Relaxed structures from a DFT study of the Al vacancy at the threading screw (c-type) dislocation in AlN (P63mc)

They can include metastable forms and reference structures, such as a clean host or a free molecule. Learned potentials proposed many of the starting structures, and made any amorphous part.

The defect in the dipole's cell (Al335N336, charge -3), relaxed in r2SCAN:
671
Lattice="17.0646 -18.8737 2.4891 20.2065 18.8737 -2.4891 0 0 9.9566" pbc="T T T"
N 26.645 11.681 -1.406
N 17.385 11.668 -1.328
N 15.863 14.322 -1.32
N 20.463 11.691 -1.198
N 23.555 11.693 -1.226
N 18.921 14.402 -1.093
Al 14.231 9.903 -1.026
N 22.013 14.402 -1.038
Al 26.671 9.872 -0.864
Al 15.8 7.23 -0.822
Al 17.352 9.889 -0.763
Al 15.799 12.552 -0.829
N 20.463 17.108 -0.784
Al 25.114 7.186 -0.744
Al 23.56 9.885 -0.683
Al 25.118 12.574 -0.664
Al 17.346 4.507 -0.555
Al 18.9 7.192 -0.645
Al 22.008 7.187 -0.62
Al 20.453 9.889 -0.648
Al 18.897 12.59 -0.617
Al 22.006 12.584 -0.564
Al 20.455 4.495 -0.469
Al 23.572 4.485 -0.53
Al 17.334 15.284 -0.513
Al 20.447 15.28 -0.379
Al 18.905 1.809 -0.234
Al 22.021 1.802 -0.235
N 34.399 1.822 -0.236
N 4.912 4.51 -0.099
Al 1.795 0.884 0.102
Al 4.892 0.884 0.102
Al 35.953 0.879 0.148
N 31.268 1.887 0.075
N 7.977 4.618 0.103
Al 14.12 -0.922 0.205
Al 26.604 -0.948 0.181
N 9.33 2.078 0.182
N 32.85 4.534 0.239
Al 7.936 0.93 0.262
Al 32.786 0.901 0.266
N 9.596 7.211 0.402
Al 15.773 -3.58 0.499
Al 25.106 -3.58 0.484
Al 6.45 3.6 0.49
N 11.157 9.896 0.535
N 11.07 -4.503 0.613
N 29.809 -4.507 0.638
Al 29.693 -1.433 0.624
N 11.154 4.508 0.593
Al 11.059 1.503 0.679
N 29.722 4.5 0.691
Al 12.669 -3.53 0.833
Al 7.979 6.358 0.81
N 12.707 7.208 0.76
Al 26.619 -6.318 0.867
Al 28.103 -3.724 0.872
Al 31.325 3.517 0.93
Al 9.444 3.777 0.89
N 28.187 7.189 0.887
N 14.26 9.9 0.876
N 12.867 1.965 1.045
N 26.634 9.875 1.036
N 7.981 -4.489 1.07
N 31.557 -1.934 1.081
N 26.608 4.488 1.113
N 14.277 4.557 1.1
N 15.815 7.212 1.079
N 17.364 9.898 1.136
N 15.814 12.594 1.066
Al 11.133 -6.292 1.191
N 9.562 -1.741 1.237
N 28.187 1.731 1.212
Al 11.117 6.314 1.168
N 25.08 7.188 1.154
N 23.543 9.895 1.218
N 25.094 12.595 1.239
Al 9.573 -9.001 1.331
Al 29.75 -6.269 1.251
N 17.341 4.475 1.345
Al 29.778 6.26 1.291
N 18.899 7.183 1.255
N 21.991 7.185 1.282
Al 12.673 9.012 1.314
N 20.452 9.895 1.253
N 18.91 12.607 1.283
N 22.001 12.602 1.336
N 4.905 -4.477 1.359
N 20.437 4.474 1.433
N 23.533 4.478 1.374
N 17.358 15.315 1.381
Al 9.566 -3.625 1.526
N 6.431 -1.776 1.542
N 25.054 1.778 1.536
Al 28.207 3.579 1.534
Al 28.222 8.966 1.476
Al 14.221 11.707 1.467
N 20.454 15.305 1.519
Al 8.017 -6.308 1.564
Al 31.347 -3.626 1.597
N 34.431 -1.749 1.633
N 15.764 1.751 1.582
Al 12.701 3.688 1.563
Al 26.663 6.278 1.64
Al 14.234 6.352 1.577
Al 15.785 9.016 1.622
N 3.355 -1.77 1.682
N 18.873 1.769 1.667
N 21.977 1.77 1.666
Al 25.106 8.974 1.725
Al 26.653 11.643 1.677
Al 15.76 14.397 1.742
Al 17.333 6.302 1.815
Al 18.892 8.992 1.803
Al 22 8.987 1.839
Al 17.335 11.697 1.752
Al 6.468 -3.613 1.929
Al 15.771 3.611 1.917
Al 25.113 3.596 1.947
Al 20.445 6.292 1.913
Al 23.555 6.286 1.859
Al 20.442 11.69 1.878
Al 23.553 11.681 1.852
N 17.298 -0.929 1.992
N 20.416 -0.925 1.971
N 23.513 -0.932 1.985
N 1.8 0.927 2.004
N 4.901 0.931 2.009
N 35.954 0.934 2.047
Al 18.873 14.394 1.985
Al 21.994 14.381 2.039
Al 3.354 -3.601 2.088
N 14.094 -0.975 2.125
N 26.553 -0.962 2.055
N 7.943 0.942 2.127
Al 18.885 3.602 2.074
Al 22 3.596 2.081
Al 7.877 -0.884 2.24
Al 32.759 -0.949 2.238
Al 10.667 -0.715 2.214
Al 29.341 0.738 2.184
Al 14.136 0.949 2.191
Al 26.554 0.869 2.175
N 32.767 0.967 2.193
N 18.868 -14.374 2.345
N 18.87 -3.611 2.257
N 21.984 -3.615 2.262
Al 17.318 0.912 2.336
Al 23.543 0.907 2.334
Al 20.426 17.075 2.291
N 15.75 -14.37 2.443
N 20.429 -6.295 2.436
N 15.753 -3.617 2.395
N 25.098 -3.629 2.391
N 29.553 -0.98 2.358
Al 1.791 -0.909 2.39
Al 4.888 -0.911 2.35
Al 35.944 -0.909 2.386
Al 20.436 0.909 2.36
N 10.967 1.002 2.44
N 6.471 3.624 2.396
N 17.316 -11.686 2.527
N 20.425 -11.677 2.492
N 18.874 -8.988 2.526
N 17.319 -6.298 2.497
N 23.545 -6.303 2.522
N 23.521 -11.643 2.608
N 15.768 -8.999 2.644
N 21.98 -8.976 2.553
N 14.206 -11.668 2.71
N 25.1 -8.992 2.728
N 14.21 -6.338 2.701
N 12.639 -3.681 2.739
N 28.192 -3.707 2.73
Al 15.744 -1.767 2.732
Al 18.874 -1.78 2.661
Al 21.984 -1.78 2.665
Al 3.343 1.782 2.688
N 9.549 3.7 2.749
N 8.024 6.331 2.711
N 26.65 -6.325 2.766
Al 25.073 -1.78 2.759
Al 6.428 1.788 2.786
Al 34.362 1.751 2.803
N 31.278 3.654 2.843
Al 17.309 -15.299 2.89
Al 20.415 -15.295 2.867
N 12.645 -8.99 2.9
Al 20.438 -4.474 2.907
Al 18.872 -12.598 3.044
N 11.08 -11.675 3.013
Al 17.333 -4.478 2.97
Al 23.546 -4.475 2.979
Al 28.133 -1.84 3.017
Al 4.902 4.489 2.977
Al 14.202 -15.307 3.062
Al 21.969 -12.582 3.086
Al 20.429 -9.884 3.112
Al 18.886 -7.182 3.074
Al 21.984 -7.17 3.093
N 11.086 -6.303 3.093
N 29.787 -6.276 3.15
Al 9.488 1.855 3.056
N 11.157 6.282 3.07
Al 15.768 -12.603 3.15
Al 17.333 -9.901 3.154
Al 23.519 -9.86 3.222
N 9.535 -8.99 3.231
Al 15.793 -7.207 3.203
Al 14.245 -4.54 3.185
Al 26.629 -4.5 3.25
Al 7.973 4.531 3.234
N 29.733 6.291 3.193
N 12.71 8.976 3.214
Al 14.23 -9.896 3.34
Al 25.082 -7.183 3.266
Al 12.727 -1.958 3.324
Al 32.871 4.503 3.284
Al 12.671 -12.593 3.4
N 9.426 -3.726 3.396
Al 31.315 1.911 3.438
N 28.071 3.699 3.42
N 28.192 8.984 3.377
N 14.268 11.675 3.364
Al 26.638 -9.862 3.469
Al 12.68 -7.208 3.49
N 7.959 -6.331 3.465
N 31.33 -3.522 3.501
N 12.668 3.53 3.461
N 14.248 6.276 3.472
N 26.609 6.32 3.542
Al 9.566 7.207 3.473
N 15.809 8.979 3.52
Al 11.121 -9.908 3.638
Al 28.196 -7.165 3.567
N 25.082 8.991 3.625
Al 11.13 9.912 3.615
N 17.375 11.673 3.646
N 26.637 11.667 3.578
N 15.852 14.358 3.621
Al 11.102 -4.518 3.679
Al 29.718 -4.458 3.724
Al 11.072 4.507 3.691
N 17.346 6.271 3.714
N 18.908 8.975 3.702
N 21.997 8.985 3.74
N 6.431 -3.577 3.84
N 10.962 -1.372 3.809
N 15.783 3.566 3.809
Al 29.736 4.473 3.76
N 20.442 6.274 3.813
N 23.531 6.279 3.761
Al 12.663 7.204 3.85
N 20.458 11.693 3.779
N 23.551 11.698 3.753
Al 9.567 -7.218 3.85
N 29.589 1.286 3.857
N 25.063 3.577 3.855
N 18.913 14.404 3.886
N 22.012 14.406 3.94
N 3.342 -3.572 3.988
N 26.522 0.847 4.027
N 18.881 3.575 3.972
N 21.975 3.574 3.981
Al 28.218 7.181 3.958
Al 14.227 9.901 3.955
N 7.902 -0.869 4.086
N 32.816 -0.837 4.143
N 14.127 0.869 4.107
Al 26.664 9.865 4.118
Al 15.794 12.582 4.136
Al 7.966 -4.6 4.186
Al 9.285 -2.057 4.218
N 4.88 -0.877 4.25
N 17.305 0.878 4.229
N 23.506 0.876 4.232
Al 27.954 1.996 4.222
Al 14.199 4.497 4.154
Al 26.626 4.553 4.234
Al 15.777 7.201 4.155
Al 25.097 7.202 4.236
Al 17.341 9.888 4.212
N 20.463 17.112 4.191
N 1.793 -0.877 4.289
N 35.956 -0.869 4.279
N 20.418 0.88 4.258
Al 12.472 1.777 4.269
Al 18.887 7.19 4.331
Al 20.446 9.89 4.329
Al 23.554 9.891 4.295
Al 25.117 12.577 4.315
Al 4.897 -4.506 4.438
Al 17.316 4.498 4.42
Al 21.997 7.191 4.36
Al 18.891 12.591 4.359
Al 22.003 12.588 4.414
Al 31.243 -1.807 4.461
Al 20.437 4.496 4.509
Al 23.547 4.493 4.453
Al 17.325 15.293 4.462
N 15.806 -1.824 4.628
N 18.89 -1.811 4.56
N 21.996 -1.812 4.564
N 3.375 1.811 4.588
Al 15.711 1.807 4.603
Al 20.445 15.283 4.595
Al 6.427 -1.81 4.679
N 25.116 -1.815 4.658
Al 34.34 -1.785 4.681
N 6.513 1.811 4.687
Al 18.867 1.808 4.737
Al 21.985 1.804 4.748
Al 25.087 1.791 4.667
N 34.423 1.827 4.704
N 17.314 -15.26 4.791
N 20.427 -15.26 4.768
N 20.444 -4.498 4.808
N 28.248 -1.89 4.847
Al 3.337 -1.807 4.767
N 18.878 -12.577 4.945
N 17.334 -4.507 4.87
N 23.568 -4.501 4.882
N 9.69 1.86 4.914
N 4.936 4.502 4.88
N 14.193 -15.261 4.959
N 21.987 -12.567 4.988
N 20.438 -9.881 5.014
N 18.887 -7.194 4.975
N 22 -7.184 4.995
Al 20.451 -0.883 5.05
N 15.761 -12.577 5.051
N 17.331 -9.897 5.055
N 23.546 -9.87 5.122
N 15.79 -7.229 5.102
N 14.269 -4.616 5.081
N 26.694 -4.52 5.14
Al 17.353 -0.881 5.064
Al 23.565 -0.882 5.072
Al 1.804 0.885 5.082
Al 4.925 0.882 5.092
Al 35.967 0.884 5.122
N 8.053 4.52 5.125
Al 17.295 -17.095 5.195
N 14.211 -9.883 5.24
N 25.116 -7.197 5.164
N 12.915 -2.076 5.156
Al 14.31 -0.927 5.232
Al 26.75 -0.918 5.154
Al 8.121 0.925 5.192
N 32.872 4.577 5.181
N 12.648 -12.551 5.295
Al 18.898 -3.577 5.336
Al 22.008 -3.574 5.34
Al 32.909 0.918 5.326
N 31.455 1.994 5.278
Al 18.865 -14.397 5.422
N 26.671 -9.883 5.369
N 12.651 -7.208 5.393
N 9.61 7.202 5.371
Al 15.755 -14.407 5.52
N 11.092 -9.893 5.539
N 28.243 -7.199 5.465
Al 20.443 -6.272 5.515
Al 15.798 -3.597 5.461
Al 25.126 -3.566 5.479
Al 6.473 3.584 5.484
N 11.16 9.895 5.515
Al 17.326 -11.703 5.605
Al 20.424 -11.685 5.57
Al 18.885 -8.986 5.603
Al 21.982 -8.967 5.633
Al 17.345 -6.288 5.571
Al 23.552 -6.265 5.605
N 11.092 -4.505 5.578
N 29.824 -4.502 5.611
N 11.175 4.506 5.584
Al 23.514 -11.661 5.696
Al 15.794 -9.01 5.724
Al 11.187 -1.5 5.658
N 29.707 4.503 5.658
N 12.704 7.197 5.746
Al 14.226 -11.691 5.784
Al 25.089 -8.969 5.808
N 9.54 -7.204 5.751
Al 14.27 -6.353 5.794
Al 26.658 -6.265 5.842
Al 28.238 -3.482 5.82
Al 9.576 3.536 5.81
Al 8.019 6.305 5.782
Al 12.803 -3.773 5.868
Al 29.733 1.242 5.895
N 28.183 7.207 5.859
N 14.263 9.889 5.853
Al 12.676 -9.007 5.978
N 9.378 -1.962 6.03
N 27.913 1.92 6.017
Al 31.379 3.684 5.981
N 14.265 4.491 6.037
N 26.645 9.899 6.018
N 15.854 12.548 6.036
Al 11.117 -11.701 6.097
N 7.969 -4.554 6.09
N 26.61 4.539 6.134
N 15.809 7.192 6.051
N 25.077 7.208 6.135
N 17.372 9.875 6.111
Al 11.131 -6.309 6.157
Al 29.747 -6.247 6.238
N 12.682 1.745 6.204
Al 11.114 6.296 6.158
N 18.902 7.178 6.232
N 20.457 9.891 6.231
N 23.546 9.903 6.196
N 25.108 12.606 6.214
Al 9.574 -9.006 6.307
N 4.903 -4.471 6.338
N 31.433 -1.797 6.262
N 17.341 4.478 6.323
Al 29.767 6.273 6.265
N 21.994 7.185 6.261
Al 12.676 9.005 6.292
N 18.925 12.594 6.261
N 22.012 12.602 6.314
N 20.441 4.473 6.411
N 23.535 4.476 6.352
Al 14.238 11.698 6.433
N 17.402 15.297 6.371
Al 9.545 -3.683 6.549
N 15.813 1.778 6.507
Al 12.679 3.628 6.494
Al 14.229 6.311 6.531
Al 28.227 8.981 6.456
N 20.481 15.302 6.495
Al 8.012 -6.348 6.566
Al 31.333 -3.572 6.574
N 6.479 -1.747 6.575
N 34.436 -1.75 6.575
N 25.081 1.749 6.565
N 18.89 1.772 6.639
N 21.988 1.768 6.649
Al 28.198 3.604 6.613
Al 26.659 6.314 6.638
Al 15.785 9.001 6.594
N 3.367 -1.765 6.668
Al 25.111 8.992 6.706
Al 17.358 11.667 6.728
Al 26.676 11.678 6.655
Al 15.841 14.318 6.737
Al 17.335 6.301 6.792
Al 23.559 6.287 6.838
Al 18.899 8.983 6.781
Al 22.006 8.987 6.817
Al 23.565 11.687 6.83
Al 6.473 -3.608 6.909
Al 15.777 3.615 6.895
Al 25.121 3.589 6.922
Al 20.449 6.29 6.891
Al 20.456 11.684 6.857
N 17.345 -0.929 6.97
N 20.446 -0.925 6.951
N 23.564 -0.935 6.967
N 1.819 0.928 6.981
N 4.942 0.932 6.987
N 35.978 0.94 7.022
Al 18.891 3.603 7.048
Al 18.909 14.38 6.962
Al 22.016 14.38 7.017
N 17.322 -17.059 7.094
Al 3.357 -3.598 7.07
N 26.759 -0.96 7.058
N 14.304 -0.939 7.097
N 8.148 0.976 7.112
Al 22.006 3.595 7.062
N 18.888 -3.612 7.237
N 22.004 -3.615 7.24
Al 8.109 -0.946 7.18
Al 32.824 -0.897 7.228
Al 11.571 0.727 7.183
Al 14.364 0.888 7.206
Al 26.73 0.917 7.181
N 32.897 0.959 7.182
N 18.877 -14.375 7.323
Al 4.924 -0.909 7.332
Al 17.356 0.913 7.311
Al 20.452 0.909 7.339
Al 23.566 0.903 7.318
Al 20.471 17.07 7.27
N 15.757 -14.368 7.421
N 20.439 -6.297 7.415
N 15.777 -3.621 7.367
N 25.133 -3.616 7.372
N 11.283 -0.991 7.413
Al 1.8 -0.907 7.367
Al 35.945 -0.904 7.363
N 6.492 3.62 7.38
N 17.322 -11.685 7.505
N 20.436 -11.681 7.472
N 18.88 -8.991 7.504
N 21.992 -8.983 7.533
N 17.329 -6.303 7.473
N 23.558 -6.296 7.504
N 23.547 -11.67 7.592
N 15.774 -8.995 7.624
Al 18.903 -1.781 7.643
Al 22.018 -1.78 7.64
N 14.214 -11.657 7.684
N 25.11 -8.988 7.705
N 14.226 -6.326 7.695
N 26.68 -6.304 7.732
N 12.698 -3.695 7.728
N 28.292 -3.61 7.715
Al 25.172 -1.758 7.699
N 29.666 1.25 7.711
Al 3.366 1.782 7.662
Al 6.498 1.77 7.721
N 9.605 3.683 7.716
N 8.036 6.34 7.674
Al 20.428 -15.295 7.845
Al 15.818 -1.785 7.753
Al 34.408 1.769 7.823
N 31.337 3.709 7.837
Al 17.317 -15.298 7.87
N 12.647 -8.984 7.878
Al 17.348 -4.485 7.945
Al 20.453 -4.475 7.885
Al 14.207 -15.296 8.033
Al 18.879 -12.599 8.023
N 11.083 -11.669 7.998
Al 23.571 -4.464 7.96
Al 12.757 -1.849 8.029
Al 4.913 4.481 7.958
Al 15.773 -12.599 8.127
Al 21.981 -12.59 8.068
Al 17.338 -9.9 8.134
Al 20.436 -9.886 8.091
Al 18.894 -7.184 8.052
Al 21.996 -7.171 8.071
N 11.091 -6.278 8.059
N 29.794 -6.28 8.141
N 11.161 6.304 8.06
Al 23.535 -9.873 8.198
N 9.539 -8.972 8.209
Al 15.803 -7.204 8.19
Al 25.104 -7.17 8.234
Al 14.275 -4.524 8.212
Al 26.696 -4.46 8.179
Al 28.425 -1.786 8.201
Al 31.285 1.806 8.172
Al 8 4.543 8.163
N 29.736 6.29 8.163
N 12.713 8.987 8.191
Al 14.235 -9.887 8.32
Al 9.515 1.962 8.304
Al 32.903 4.508 8.302
N 14.274 11.672 8.334
Al 12.688 -12.567 8.385
Al 26.642 -9.87 8.445
N 31.473 -3.702 8.441
N 9.578 -3.524 8.448
N 12.819 3.728 8.364
N 14.288 6.331 8.432
N 28.195 8.981 8.356
Al 12.684 -7.199 8.463
Al 28.203 -7.162 8.547
N 8 -6.273 8.462
N 28.175 3.58 8.503
N 26.633 6.292 8.532
Al 9.567 7.21 8.456
N 15.821 8.995 8.495
Al 11.122 -9.897 8.619
Al 11.143 4.521 8.65
N 25.091 8.986 8.605
Al 11.128 9.905 8.592
Al 11.175 -4.5 8.675
Al 29.797 -4.45 8.699
Al 29.801 4.471 8.748
N 17.359 6.279 8.695
N 23.542 6.273 8.738
N 18.915 8.974 8.682
N 22.003 8.982 8.719
Al 9.585 -7.198 8.841
N 6.463 -3.563 8.8
N 30.008 -1.16 8.821
N 11.279 1.377 8.783
N 15.814 3.579 8.805
N 25.085 3.566 8.815
N 20.452 6.273 8.791
Al 12.68 7.218 8.816
N 18.901 3.574 8.948
Al 28.229 7.173 8.944
N 3.366 -3.572 8.968
N 21.994 3.573 8.961
Al 8.048 -4.493 9.144
N 8.119 -0.866 9.096
N 33.03 -0.834 9.098
N 14.338 0.872 9.053
N 26.717 0.853 9.091
Al 28.488 1.695 9.132
Al 31.555 -1.938 9.185
N 4.94 -0.875 9.225
N 17.361 0.879 9.21
N 20.447 0.88 9.238
N 23.555 0.874 9.211
Al 12.957 2.06 9.189
Al 26.678 4.484 9.184
Al 14.278 4.601 9.152
Al 9.774 -1.774 9.26
N 1.829 -0.877 9.266
N 36.021 -0.871 9.261
Al 4.93 -4.495 9.413
N 18.862 -1.809 9.543
N 21.973 -1.814 9.538
Al 6.534 -1.804 9.594
N 25.054 -1.834 9.589
N 3.354 1.813 9.561
N 6.438 1.827 9.617
Al 15.815 1.813 9.642
Al 25.178 1.789 9.592
N 20.438 -15.26 9.744
Al 3.38 -1.806 9.736
N 15.728 -1.808 9.655
Al 34.441 -1.796 9.689
N 17.325 -15.258 9.769
N 17.309 -4.498 9.848
N 20.43 -4.497 9.786
N 14.214 -15.25 9.933
N 18.88 -12.574 9.923
N 23.548 -4.506 9.86
N 12.549 -1.857 9.887
N 15.767 -12.569 10.027
N 21.991 -12.573 9.968
N 17.325 -9.886 10.034
N 20.435 -9.881 9.992
N 18.877 -7.189 9.954
N 21.99 -7.187 9.971
N 27.979 -2.086 10.037
Al 20.434 -0.884 10.027
Al 23.537 -0.886 10.037
N 23.54 -9.877 10.096
N 15.767 -7.197 10.087
N 25.096 -7.222 10.134
N 26.624 -4.611 10.074
N 14.19 -4.516 10.103
Al 17.316 -0.879 10.053
Al 17.313 -17.094 10.175
N 14.21 -9.873 10.219
N 12.666 -12.544 10.282
N 26.668 -9.884 10.347
Al 18.882 -3.576 10.314
Al 21.994 -3.575 10.317
Al 18.874 -14.396 10.4
N 12.638 -7.197 10.362
Al 15.768 -14.398 10.497
Al 20.426 -11.686 10.548
N 11.092 -9.887 10.517
N 28.232 -7.204 10.45
Al 20.436 -6.271 10.492
Al 17.328 -11.695 10.583
Al 18.882 -8.982 10.582
Al 21.979 -8.969 10.608
Al 17.334 -6.278 10.554
Al 23.541 -6.273 10.577
Al 23.518 -11.665 10.664
Al 15.786 -8.99 10.703
N 9.543 -7.195 10.738
Al 14.235 -11.68 10.768
Al 25.078 -8.984 10.783
Al 14.23 -6.298 10.766
Al 12.675 -8.995 10.955
Al 11.122 -11.699 11.069
N 17.312 -17.06 12.075
